Relaxed structures from a DFT study of these cases:
- the reaction Sn(PMe3)* + PMe3(g) → Sn(PMe3)2* at a top Sn atom (originally bonded to 6 F) on SnF4(001)
- the reaction Sn(PMe3)2* + 4 F* → Sn vacancy + SnF4(PMe3)2(g) at a top Sn atom (originally bonded to 6 F) on SnF4(001)
- the reaction Sn* + 4 F* → Sn vacancy + SnF4(g) at a top Sn atom (originally bonded to 6 F) on SnF4(001)
- the reaction Sn* + 4 F* + 2 PMe3(g) → Sn vacancy + SnF4(PMe3)2(g) at a top Sn atom (originally bonded to 6 F) on SnF4(001)
- the etch reaction SnF4(s) + 2 PMe3(g) → SnF4(PMe3)2(g) of bulk SnF4 (I4/mmm)
- a top Sn atom (originally bonded to 6 F) carrying 1 PMe3 on SnF4(001)
- a top Sn atom (originally bonded to 6 F) carrying 2 PMe3 on SnF4(001)

They can include metastable forms and reference structures, such as a clean host or a free molecule. Learned potentials proposed many of the starting structures, and made any amorphous part.

A slab (C6F120H18P2Sn30), relaxed in r2SCAN+rVV10 with the first 40 atoms held:
176
Lattice="12.8433 0 0 0.0001 12.8432 0 0 0 30" pbc="T T F"
F 6.421 -0.001 6
F 2.568 1.284 6
F 11.558 2.568 6
F 7.705 3.852 6
F 3.853 5.136 6
F 0 6.421 6
F 8.99 7.705 6
F 5.137 8.99 6
F 1.284 10.274 6
F 10.274 11.558 6
Sn 6.421 -0.001 7.871
F 4.495 0.642 7.851
F 10.916 0.641 7.852
Sn 2.568 1.284 7.872
F 0.641 1.926 7.852
F 7.064 1.926 7.851
Sn 11.558 2.568 7.872
F 3.21 3.21 7.852
F 9.632 3.211 7.852
Sn 7.705 3.852 7.872
F 5.779 4.495 7.852
F 12.201 4.494 7.852
Sn 3.852 5.137 7.872
F 1.926 5.779 7.852
F 8.348 5.779 7.852
Sn -0.001 6.421 7.871
F 4.495 7.063 7.851
F 10.916 7.063 7.852
Sn 8.99 7.705 7.872
F 0.642 8.347 7.852
F 7.063 8.348 7.852
Sn 5.137 8.989 7.872
F 3.21 9.632 7.852
F 9.633 9.632 7.852
Sn 1.284 10.274 7.872
F 5.779 10.916 7.852
F 12.201 10.916 7.852
Sn 10.274 11.558 7.872
F 1.927 12.2 7.852
F 8.348 12.2 7.852
F -0.001 0.004 9.788
F 6.419 0.003 9.759
F 2.567 1.287 9.761
F 8.99 1.298 9.835
F 5.139 2.575 9.836
F 11.559 2.568 9.761
F 7.704 3.845 9.761
F 1.278 3.854 9.795
F 3.855 5.139 9.762
F 10.268 5.115 9.825
F -0.001 6.418 9.761
F 6.413 6.422 9.82
F 2.582 7.717 9.804
F 8.984 7.696 9.762
F 5.141 8.995 9.762
F 11.558 8.982 9.791
F 1.287 10.276 9.762
F 7.703 10.261 9.809
F 3.855 11.558 9.825
F 10.272 11.561 9.763
F 4.501 0.643 11.731
F 10.928 0.677 11.707
Sn 8.989 1.278 11.725
F 0.636 1.932 11.707
F 7.045 1.884 11.742
Sn 5.131 2.573 11.727
F 3.201 3.199 11.705
Sn 1.28 3.858 11.683
F 5.808 4.485 11.726
F 12.184 4.465 11.715
Sn 10.27 5.133 11.715
F 8.329 5.733 11.7
F 1.929 5.788 11.673
Sn 6.422 6.419 11.709
F 4.507 7.085 11.725
F 10.915 7.056 11.683
Sn 2.57 7.71 11.694
F 0.646 8.347 11.696
F 7.042 8.352 11.72
Sn 11.56 8.986 11.681
F 3.227 9.632 11.707
F 9.627 9.608 11.688
Sn 7.708 10.27 11.699
F 12.219 10.905 11.669
F 5.802 10.977 11.715
Sn 3.852 11.56 11.716
F 1.939 12.234 11.702
F 8.309 12.206 11.694
Sn -0.001 12.842 11.676
F 9.627 3.202 11.768
F 8.94 1.219 13.609
F 5.118 2.52 13.612
F 1.304 3.933 13.563
F 3.941 5.121 13.617
F 10.224 5.135 13.6
F 6.447 6.409 13.6
F 8.956 7.613 13.6
F 2.578 7.693 13.582
F 11.559 8.973 13.566
F 7.711 10.305 13.587
F 3.896 11.626 13.6
F 10.267 11.566 13.557
F 0.006 12.805 13.555
F 12.767 6.398 13.66
F 5.152 9.21 13.695
F 1.398 10.284 13.662
F 2.394 1.43 13.857
F 11.701 2.527 13.895
F 7.612 3.626 13.863
F 1.91 5.773 15.445
F 4.576 7.19 15.428
F 12.205 10.964 15.361
Sn 3.883 5.248 15.497
Sn 12.817 6.4 15.548
Sn 8.949 7.611 15.485
F 7.069 8.43 15.537
F 9.651 9.538 15.476
Sn 1.271 10.339 15.549
Sn 10.232 11.554 15.453
F 8.33 5.658 15.614
F 10.906 7.121 15.631
F 0.627 8.363 15.552
Sn 5.15 9.179 15.582
F 10.639 0.695 15.694
Sn 2.205 1.448 15.732
Sn 7.689 3.661 15.745
F 11.85 4.609 15.716
F 3.178 9.597 15.713
F 2.161 12.171 15.666
F 4.339 0.81 15.798
Sn 11.732 2.495 15.784
F 9.614 3.09 15.789
F 3.399 3.287 15.752
F 5.8 4.539 15.777
F 8.386 12.067 15.773
F 0.233 0.864 15.942
F 5.672 11.145 15.854
F 0.923 3.071 15.959
F 6.856 1.813 16.176
H 8.091 10.165 16.932
Sn 5.612 0.134 17.154
F 3.745 5.629 17.344
F 10.559 11.303 17.323
F 0.113 6.43 17.425
F 8.886 7.629 17.376
F 1.105 10.323 17.423
F 5.226 8.957 17.462
F 2.484 1.399 17.613
F 7.682 3.888 17.637
H 9.232 0.572 17.683
F 11.498 2.514 17.659
C 7.974 10.24 18.002
F 4.284 11.882 18.046
H 3.511 3.348 18.151
H 5.159 4.028 18.183
H 7.173 9.578 18.328
H 8.918 9.985 18.484
P 7.53 11.906 18.459
C 8.884 0.232 18.654
C 4.416 3.458 18.735
H 8.537 1.089 19.225
P 5.11 1.866 19.154
H 9.712 12.585 19.167
H 7.232 2.932 19.558
H 3.004 0.901 19.709
H 4.186 3.993 19.659
H 5.9 10.995 19.946
C 6.78 11.624 20.087
C 6.526 2.38 20.18
C 3.93 1.054 20.26
H 4.29 0.083 20.59
H 6.499 12.532 20.609
H 7.032 1.562 20.683
H 7.517 11.084 20.687
H 6.128 3.056 20.941
H 3.755 1.705 21.12

A slab (C6F120H18P2Sn30), relaxed in r2SCAN+rVV10 with the first 40 atoms held:
176
Lattice="12.8433 0 0 0.0001 12.8432 0 0 0 30" pbc="T T F"
F 6.421 -0.001 6
F 2.568 1.284 6
F 11.558 2.568 6
F 7.705 3.852 6
F 3.853 5.136 6
F 0 6.421 6
F 8.99 7.705 6
F 5.137 8.99 6
F 1.284 10.274 6
F 10.274 11.558 6
Sn 6.421 -0.001 7.871
F 4.495 0.642 7.851
F 10.916 0.641 7.852
Sn 2.568 1.284 7.872
F 0.641 1.926 7.852
F 7.064 1.926 7.851
Sn 11.558 2.568 7.872
F 3.21 3.21 7.852
F 9.632 3.211 7.852
Sn 7.705 3.852 7.872
F 5.779 4.495 7.852
F 12.201 4.494 7.852
Sn 3.852 5.137 7.872
F 1.926 5.779 7.852
F 8.348 5.779 7.852
Sn -0.001 6.421 7.871
F 4.495 7.063 7.851
F 10.916 7.063 7.852
Sn 8.99 7.705 7.872
F 0.642 8.347 7.852
F 7.063 8.348 7.852
Sn 5.137 8.989 7.872
F 3.21 9.632 7.852
F 9.633 9.632 7.852
Sn 1.284 10.274 7.872
F 5.779 10.916 7.852
F 12.201 10.916 7.852
Sn 10.274 11.558 7.872
F 1.927 12.2 7.852
F 8.348 12.2 7.852
F 0 0.004 9.788
F 6.42 0.003 9.759
F 2.568 1.287 9.761
F 8.991 1.298 9.836
F 5.141 2.575 9.836
F 11.559 2.568 9.761
F 7.705 3.845 9.761
F 1.279 3.854 9.793
F 3.856 5.139 9.762
F 10.269 5.116 9.825
F 0 6.418 9.761
F 6.414 6.422 9.822
F 2.583 7.718 9.805
F 8.984 7.696 9.762
F 5.141 8.995 9.762
F 11.559 8.982 9.793
F 1.288 10.276 9.762
F 7.705 10.261 9.811
F 3.856 11.558 9.825
F 10.273 11.561 9.763
Sn 0 -0.001 11.677
F 4.503 0.644 11.731
F 10.929 0.677 11.708
Sn 8.991 1.278 11.727
F 0.638 1.933 11.706
F 7.047 1.885 11.742
Sn 5.133 2.573 11.727
F 3.203 3.2 11.704
Sn 1.281 3.858 11.682
F 5.81 4.485 11.727
F 12.185 4.465 11.714
Sn 10.272 5.133 11.716
F 8.33 5.733 11.701
F 1.931 5.789 11.672
Sn 6.424 6.419 11.712
F 4.508 7.085 11.726
F 10.916 7.057 11.684
Sn 2.572 7.71 11.694
F 0.647 8.348 11.696
F 7.044 8.353 11.721
Sn 11.561 8.986 11.682
F 3.229 9.632 11.708
F 9.628 9.609 11.69
Sn 7.71 10.271 11.701
F 12.219 10.906 11.671
F 5.804 10.977 11.715
Sn 3.853 11.56 11.716
F 1.94 12.234 11.702
F 8.31 12.207 11.696
F 9.629 3.203 11.769
F 8.943 1.221 13.61
F 5.121 2.52 13.612
F 1.307 3.936 13.561
F 3.945 5.122 13.622
F 10.226 5.134 13.601
F 6.449 6.409 13.602
F 8.957 7.614 13.604
F 2.579 7.693 13.582
F 11.56 8.974 13.567
F 7.712 10.307 13.588
F 3.899 11.626 13.599
F 10.267 11.568 13.561
F 0.008 12.807 13.556
F 12.772 6.398 13.66
F 5.154 9.209 13.697
F 1.398 10.284 13.66
F 2.398 1.43 13.851
F 11.702 2.526 13.895
F 7.617 3.625 13.872
F 4.577 7.19 15.431
F 12.206 10.964 15.362
Sn 3.887 5.248 15.502
F 1.913 5.772 15.452
Sn 12.819 6.401 15.548
Sn 8.951 7.613 15.489
F 0.629 8.363 15.55
F 7.07 8.43 15.541
F 9.652 9.541 15.48
Sn 1.272 10.339 15.547
Sn 10.234 11.557 15.458
F 8.336 5.658 15.621
F 10.909 7.123 15.63
Sn 5.152 9.18 15.583
F 10.645 0.697 15.696
Sn 2.212 1.446 15.725
F 11.855 4.609 15.715
F 3.179 9.597 15.712
F 2.166 12.169 15.659
F 4.344 0.807 15.792
Sn 11.74 2.495 15.784
F 9.62 3.09 15.802
F 3.405 3.286 15.751
Sn 7.694 3.661 15.754
F 5.805 4.54 15.784
F 8.388 12.074 15.778
F 0.241 0.863 15.943
F 0.931 3.071 15.948
F 5.676 11.145 15.854
F 6.858 1.815 16.185
H 8.091 10.169 16.937
Sn 5.61 0.133 17.155
F 3.752 5.63 17.349
F 10.56 11.309 17.328
F 0.108 6.436 17.426
F 8.89 7.633 17.38
F 1.106 10.324 17.421
F 5.227 8.959 17.464
F 2.488 1.393 17.607
F 7.685 3.89 17.646
H 9.225 0.582 17.693
F 11.52 2.517 17.659
C 7.974 10.244 18.007
F 4.28 11.878 18.041
H 3.499 3.342 18.141
H 5.15 4.015 18.173
H 7.173 9.582 18.333
H 8.918 9.989 18.49
P 7.527 11.91 18.464
C 8.878 0.237 18.663
C 4.402 3.452 18.726
H 8.528 1.091 19.238
P 5.091 1.86 19.154
H 9.707 12.59 19.173
H 7.202 2.934 19.56
H 4.174 3.993 19.647
H 2.989 0.879 19.696
H 5.89 11.003 19.947
C 6.772 11.627 20.09
C 6.498 2.384 20.186
C 3.907 1.049 20.255
H 4.277 0.087 20.601
H 6.496 12.535 20.614
H 7.005 1.573 20.698
H 7.506 11.083 20.69
H 6.094 3.068 20.936
H 3.717 1.707 21.105

A slab (C6F120H18P2Sn30), relaxed in r2SCAN+rVV10 with the first 40 atoms held:
176
Lattice="12.8433 0 0 0.0001 12.8432 0 0 0 30" pbc="T T F"
F 6.421 -0.001 6
F 2.568 1.284 6
F 11.558 2.568 6
F 7.705 3.852 6
F 3.853 5.136 6
F 0 6.421 6
F 8.99 7.705 6
F 5.137 8.99 6
F 1.284 10.274 6
F 10.274 11.558 6
Sn 6.421 -0.001 7.871
F 4.495 0.642 7.851
F 10.916 0.641 7.852
Sn 2.568 1.284 7.872
F 0.641 1.926 7.852
F 7.064 1.926 7.851
Sn 11.558 2.568 7.872
F 3.21 3.21 7.852
F 9.632 3.211 7.852
Sn 7.705 3.852 7.872
F 5.779 4.495 7.852
F 12.201 4.494 7.852
Sn 3.852 5.137 7.872
F 1.926 5.779 7.852
F 8.348 5.779 7.852
Sn -0.001 6.421 7.871
F 4.495 7.063 7.851
F 10.916 7.063 7.852
Sn 8.99 7.705 7.872
F 0.642 8.347 7.852
F 7.063 8.348 7.852
Sn 5.137 8.989 7.872
F 3.21 9.632 7.852
F 9.633 9.632 7.852
Sn 1.284 10.274 7.872
F 5.779 10.916 7.852
F 12.201 10.916 7.852
Sn 10.274 11.558 7.872
F 1.927 12.2 7.852
F 8.348 12.2 7.852
F 12.839 0.006 9.832
F 2.571 1.279 9.76
F 9.004 1.29 9.789
F 5.122 2.567 9.774
F 11.558 2.569 9.761
F 1.262 3.842 9.799
F 7.709 3.851 9.762
F 3.853 5.137 9.761
F 10.285 5.13 9.795
F 6.407 6.441 9.804
F 12.841 6.42 9.762
F 2.591 7.731 9.815
F 8.988 7.705 9.761
F 5.141 8.99 9.762
F 11.558 8.983 9.817
F 1.285 10.274 9.762
F 10.27 11.565 9.762
F 6.418 12.842 9.759
F 7.693 10.26 9.856
F 3.849 11.536 9.877
F 7.04 1.89 11.65
F 1.937 5.773 11.632
Sn 12.839 0.003 11.722
F 4.504 0.636 11.732
F 10.914 0.678 11.728
Sn 8.987 1.284 11.678
F 0.659 1.926 11.715
Sn 5.124 2.568 11.664
F 3.197 3.168 11.688
F 9.659 3.204 11.717
Sn 1.278 3.854 11.688
F 5.772 4.492 11.666
F 12.178 4.473 11.727
Sn 10.272 5.144 11.684
F 8.348 5.794 11.65
Sn 6.42 6.421 11.693
F 4.509 7.072 11.748
F 10.913 7.062 11.708
Sn 2.566 7.698 11.704
F 0.645 8.346 11.71
Sn 11.561 8.996 11.707
F 9.637 9.642 11.709
Sn 7.709 10.272 11.748
F 12.202 10.917 11.697
F 1.934 12.228 11.741
F 8.315 12.217 11.704
F 7.042 8.351 11.755
F 3.242 9.612 11.77
F 5.795 10.962 11.77
Sn 3.844 11.55 11.768
F 7.655 3.785 13.527
F 8.85 1.301 13.561
F 5.175 2.504 13.552
F 1.364 3.942 13.562
F 10.127 5.167 13.574
F 6.503 6.353 13.583
F 2.564 7.598 13.583
F 11.56 8.983 13.589
F 7.721 10.345 13.63
F 12.82 12.822 13.598
F 3.933 5.007 13.652
F 12.806 6.32 13.651
F 8.989 7.835 13.726
F 1.367 10.295 13.676
F 3.908 11.624 13.651
F 10.256 11.648 13.714
F 11.833 2.558 13.817
F 5.192 9.104 13.838
F 2.367 1.32 13.981
H 6.618 0.511 15.24
F 9.728 3.275 15.404
Sn 7.93 4.073 15.362
F 0.604 8.297 15.411
F 12.216 10.989 15.438
H 6.108 2.166 15.48
Sn 3.905 5.053 15.539
Sn 0.011 6.379 15.542
F 4.586 6.968 15.471
F 10.552 0.897 15.585
F 5.939 4.482 15.581
F 1.975 5.715 15.578
F 8.368 5.962 15.607
F 10.935 7.126 15.615
Sn 9.057 7.913 15.614
F 3.093 9.338 15.569
Sn 1.247 10.234 15.57
Sn 10.294 11.726 15.62
H 7.876 1.601 15.687
Sn 11.805 2.538 15.713
F 3.523 3.073 15.737
F 11.891 4.623 15.665
F 7.106 8.499 15.682
Sn 5.091 8.968 15.723
F 9.876 9.708 15.733
C 6.806 1.404 15.835
F 1.978 12.078 15.79
Sn 2.199 1.36 15.866
F 0.983 3.061 15.908
F 8.409 11.989 15.924
F 0.173 0.872 16.035
F 5.545 10.902 16.145
F 4.038 0.507 16.251
F 7.919 3.765 17.233
F 3.994 5.121 17.424
F 0.125 6.449 17.418
F 0.919 9.985 17.414
F 9.019 7.762 17.488
F 10.701 11.78 17.481
P 6.508 1.083 17.591
F 11.408 2.666 17.554
F 5.096 8.541 17.555
F 3.436 10.749 17.622
F 2.25 1.545 17.776
H 4.604 2.517 17.948
Sn 4.844 12.044 17.851
H 8.515 12.736 18.123
H 6.131 3.385 18.235
H 8.702 1.658 18.331
C 5.607 2.442 18.366
C 8.039 0.803 18.483
H 1.056 0.066 18.999
F 6.032 11.054 19.029
H 1.475 11.187 19.083
H 5.535 2.225 19.432
H 7.81 0.692 19.543
C 1.536 12.142 19.603
P 3.263 12.564 19.895
H 2.953 2.1 20.075
H 3.809 10.353 20.631
H 1.038 12.073 20.573
C 3.262 1.312 20.759
C 3.849 11.339 21.094
H 4.249 1.535 21.163
H 4.885 11.538 21.366
H 2.552 1.255 21.586
H 3.212 11.358 21.98

A slab (C6F120H18P2Sn30), relaxed in r2SCAN+rVV10 with the first 40 atoms held:
176
Lattice="12.8433 0 0 0.0001 12.8432 0 0 0 30" pbc="T T F"
F 6.421 -0.001 6
F 2.568 1.284 6
F 11.558 2.568 6
F 7.705 3.852 6
F 3.853 5.136 6
F 0 6.421 6
F 8.99 7.705 6
F 5.137 8.99 6
F 1.284 10.274 6
F 10.274 11.558 6
Sn 6.421 -0.001 7.871
F 4.495 0.642 7.851
F 10.916 0.641 7.852
Sn 2.568 1.284 7.872
F 0.641 1.926 7.852
F 7.064 1.926 7.851
Sn 11.558 2.568 7.872
F 3.21 3.21 7.852
F 9.632 3.211 7.852
Sn 7.705 3.852 7.872
F 5.779 4.495 7.852
F 12.201 4.494 7.852
Sn 3.852 5.137 7.872
F 1.926 5.779 7.852
F 8.348 5.779 7.852
Sn -0.001 6.421 7.871
F 4.495 7.063 7.851
F 10.916 7.063 7.852
Sn 8.99 7.705 7.872
F 0.642 8.347 7.852
F 7.063 8.348 7.852
Sn 5.137 8.989 7.872
F 3.21 9.632 7.852
F 9.633 9.632 7.852
Sn 1.284 10.274 7.872
F 5.779 10.916 7.852
F 12.201 10.916 7.852
Sn 10.274 11.558 7.872
F 1.927 12.2 7.852
F 8.348 12.2 7.852
F 12.84 0.005 9.83
F 2.571 1.279 9.76
F 9.004 1.289 9.787
F 5.123 2.566 9.771
F 11.559 2.568 9.761
F 1.261 3.842 9.798
F 7.709 3.85 9.762
F 3.853 5.137 9.762
F 10.288 5.131 9.794
F -0.001 6.419 9.762
F 6.407 6.441 9.801
F 2.592 7.731 9.814
F 8.989 7.706 9.761
F 5.141 8.99 9.762
F 11.559 8.982 9.817
F 1.286 10.275 9.762
F 10.271 11.565 9.762
F 6.418 12.841 9.759
F 7.695 10.26 9.856
F 3.851 11.537 9.874
F 7.041 1.888 11.648
F 1.939 5.773 11.633
F 8.349 5.794 11.646
Sn 12.841 0.003 11.72
F 4.505 0.636 11.731
F 10.916 0.678 11.728
Sn 8.989 1.283 11.676
F 0.66 1.926 11.714
Sn 5.126 2.567 11.661
F 3.198 3.167 11.686
F 9.661 3.204 11.715
Sn 1.279 3.854 11.687
F 5.773 4.492 11.663
F 12.178 4.473 11.73
Sn 10.273 5.143 11.683
Sn 6.421 6.421 11.691
F 4.511 7.072 11.748
F 10.914 7.061 11.711
Sn 2.569 7.698 11.703
F 0.647 8.345 11.711
Sn 11.563 8.995 11.707
F 9.639 9.641 11.71
Sn 7.712 10.271 11.747
F 12.204 10.916 11.698
F 1.936 12.228 11.741
F 8.316 12.216 11.705
F 7.044 8.35 11.755
F 3.244 9.612 11.769
F 5.797 10.961 11.768
Sn 3.846 11.549 11.766
F 5.176 2.505 13.549
F 7.656 3.782 13.519
F 8.852 1.303 13.559
F 1.366 3.942 13.561
F 3.937 5.007 13.65
F 10.12 5.165 13.573
F 6.509 6.35 13.581
F 2.568 7.599 13.583
F 11.564 8.983 13.589
F 7.723 10.344 13.629
F 3.911 11.622 13.649
F 12.824 12.822 13.597
F 12.81 6.32 13.651
F 8.994 7.834 13.727
F 1.371 10.292 13.674
F 10.259 11.648 13.714
F 11.838 2.556 13.815
F 5.197 9.104 13.838
F 2.37 1.321 13.979
H 6.618 0.497 15.242
F 9.734 3.274 15.396
Sn 7.939 4.077 15.35
F 0.609 8.296 15.414
F 12.221 10.989 15.436
H 6.106 2.154 15.472
Sn 3.912 5.051 15.537
Sn 0.017 6.378 15.542
F 4.591 6.967 15.47
F 10.554 0.897 15.584
F 5.947 4.481 15.574
F 1.982 5.714 15.579
F 8.371 5.965 15.613
F 10.941 7.125 15.616
Sn 9.063 7.915 15.615
F 3.099 9.339 15.57
Sn 1.251 10.234 15.569
Sn 10.299 11.726 15.62
H 7.874 1.594 15.678
Sn 11.808 2.537 15.711
F 3.526 3.073 15.736
F 11.896 4.622 15.661
F 7.112 8.501 15.683
Sn 5.096 8.968 15.722
F 9.885 9.707 15.733
C 6.805 1.395 15.83
F 1.984 12.078 15.785
Sn 2.202 1.358 15.864
F 0.986 3.06 15.905
F 8.414 11.983 15.928
F 0.176 0.87 16.032
F 5.549 10.902 16.145
F 4.041 0.508 16.249
F 7.924 3.755 17.219
F 4.005 5.119 17.421
F 0.131 6.445 17.418
F 0.925 9.99 17.413
F 9.026 7.765 17.49
F 10.709 11.78 17.48
P 6.511 1.083 17.587
F 11.41 2.667 17.551
F 5.1 8.541 17.555
F 3.439 10.751 17.625
F 2.25 1.539 17.775
H 4.603 2.512 17.949
Sn 4.848 12.044 17.853
H 8.511 12.729 18.127
H 6.129 3.388 18.219
H 8.709 1.652 18.316
C 5.61 2.443 18.36
C 8.041 0.802 18.479
H 1.06 0.045 18.996
F 6.033 11.056 19.034
H 1.493 11.173 19.105
H 5.547 2.234 19.428
H 7.815 0.705 19.541
C 1.547 12.135 19.611
P 3.27 12.574 19.897
H 2.941 2.11 20.049
H 1.049 12.076 20.582
C 3.257 1.333 20.743
H 3.833 10.377 20.659
H 4.241 1.569 21.145
C 3.866 11.369 21.11
H 4.9 11.578 21.379
H 2.546 1.28 21.571
H 3.23 11.393 21.996

A slab (C6F120H18P2Sn30), relaxed in r2SCAN+rVV10 with the first 40 atoms held:
176
Lattice="12.8433 0 0 0.0001 12.8432 0 0 0 30" pbc="T T F"
F 6.421 -0.001 6
F 2.568 1.284 6
F 11.558 2.568 6
F 7.705 3.852 6
F 3.853 5.136 6
F 0 6.421 6
F 8.99 7.705 6
F 5.137 8.99 6
F 1.284 10.274 6
F 10.274 11.558 6
Sn 6.421 -0.001 7.871
F 4.495 0.642 7.851
F 10.916 0.641 7.852
Sn 2.568 1.284 7.872
F 0.641 1.926 7.852
F 7.064 1.926 7.851
Sn 11.558 2.568 7.872
F 3.21 3.21 7.852
F 9.632 3.211 7.852
Sn 7.705 3.852 7.872
F 5.779 4.495 7.852
F 12.201 4.494 7.852
Sn 3.852 5.137 7.872
F 1.926 5.779 7.852
F 8.348 5.779 7.852
Sn -0.001 6.421 7.871
F 4.495 7.063 7.851
F 10.916 7.063 7.852
Sn 8.99 7.705 7.872
F 0.642 8.347 7.852
F 7.063 8.348 7.852
Sn 5.137 8.989 7.872
F 3.21 9.632 7.852
F 9.633 9.632 7.852
Sn 1.284 10.274 7.872
F 5.779 10.916 7.852
F 12.201 10.916 7.852
Sn 10.274 11.558 7.872
F 1.927 12.2 7.852
F 8.348 12.2 7.852
F 0.007 0.007 9.771
F 6.418 -0.001 9.76
F 2.575 1.282 9.763
F 8.965 1.296 9.821
F 5.15 2.548 9.845
F 11.553 2.571 9.76
F 1.285 3.85 9.809
F 7.703 3.848 9.762
F 3.859 5.133 9.761
F 10.267 5.135 9.825
F -0.001 6.419 9.761
F 6.427 6.428 9.84
F 2.576 7.702 9.821
F 8.989 7.705 9.761
F 5.139 8.996 9.762
F 11.563 8.977 9.773
F 1.291 10.273 9.761
F 7.681 10.276 9.821
F 3.876 11.565 9.841
F 10.264 11.559 9.762
F 12.216 10.909 11.638
Sn 0.001 0.001 11.661
F 10.921 0.655 11.651
Sn 8.991 1.288 11.711
F 0.615 1.932 11.687
Sn 5.134 2.572 11.734
F 3.21 3.223 11.693
F 9.626 3.211 11.721
Sn 1.284 3.852 11.699
F 5.802 4.49 11.713
F 12.201 4.493 11.693
Sn 10.275 5.136 11.716
F 1.929 5.778 11.698
F 8.357 5.785 11.721
Sn 6.425 6.419 11.731
F 4.497 7.06 11.718
F 10.927 7.064 11.703
Sn 2.574 7.702 11.712
F 0.64 8.339 11.689
F 7.055 8.353 11.73
Sn 11.563 8.987 11.662
F 3.22 9.624 11.703
F 9.627 9.603 11.655
Sn 7.706 10.269 11.71
Sn 3.848 11.555 11.729
F 1.92 12.201 11.68
F 8.278 12.223 11.707
F 4.551 0.621 11.774
F 7.056 1.894 11.786
F 5.791 10.946 11.788
F 10.254 11.548 13.405
F 9.034 1.211 13.601
F 2.498 1.317 13.551
F 5.117 2.605 13.617
F 11.539 2.561 13.646
F 1.269 3.879 13.588
F 10.328 5.149 13.604
F 3.861 5.172 13.648
F 6.437 6.408 13.618
F 2.537 7.715 13.601
F 11.549 9.026 13.556
F 1.258 10.255 13.613
F 7.778 10.301 13.6
F 3.791 11.538 13.613
F 12.789 12.797 13.551
F 7.793 3.856 13.71
F 0.028 6.417 13.652
F 8.989 7.695 13.653
F 5.138 8.95 13.701
Sn 10.249 11.525 15.282
Sn 2.653 1.292 15.447
F 10.965 0.558 15.507
F 4.454 0.671 15.543
F 0.679 1.903 15.466
Sn 11.608 2.523 15.533
Sn 3.916 5.177 15.538
Sn 0.03 6.405 15.537
F 10.948 7.051 15.541
Sn 8.992 7.644 15.541
F 9.672 9.611 15.499
Sn 1.288 10.289 15.498
F 12.147 10.897 15.509
F 1.858 12.219 15.54
F 3.179 3.275 15.564
Sn 7.737 3.728 15.607
F 5.819 4.502 15.6
F 12.264 4.46 15.628
F 8.403 5.727 15.604
F 1.966 5.82 15.616
F 4.508 7.103 15.586
F 0.621 8.366 15.592
Sn 5.196 9.081 15.598
F 3.182 9.64 15.643
F 7.152 1.909 15.727
F 9.742 3.253 15.669
F 7.081 8.252 15.658
F 5.831 10.88 15.687
F 8.4 12.182 15.727
H 5.323 2.035 17.033
H 4.41 11.941 17.029
F 10.232 11.52 17.254
F 2.456 1.322 17.354
F 11.711 2.399 17.414
F 3.902 5.11 17.426
F 12.837 6.44 17.42
F 9.15 7.749 17.419
F 1.161 10.363 17.386
F 7.753 4.006 17.492
F 5.045 8.868 17.485
F 9.048 1.196 17.691
F 7.721 10.441 17.797
Sn 8.14 12.334 17.819
C 5.404 1.97 18.115
C 4.512 11.951 18.111
P 5.797 0.277 18.539
H 6.204 2.631 18.452
H 4.796 10.954 18.45
H 4.449 2.23 18.576
H 3.579 12.284 18.571
H 11.805 12.173 18.937
H 10.273 9.726 19.017
H 11.057 0.873 19.349
C 11.225 12.696 19.696
P 9.64 11.854 19.921
C 9.931 10.074 19.991
H 8.995 9.56 20.21
C 5.892 0.236 20.351
H 11.774 12.701 20.639
H 4.925 0.554 20.744
H 6.661 0.916 20.713
H 6.095 12.065 20.694
H 10.678 9.842 20.752
H 8.958 0.569 21.64
C 9.098 12.333 21.587
H 8.167 11.834 21.854
H 9.871 12.043 22.302
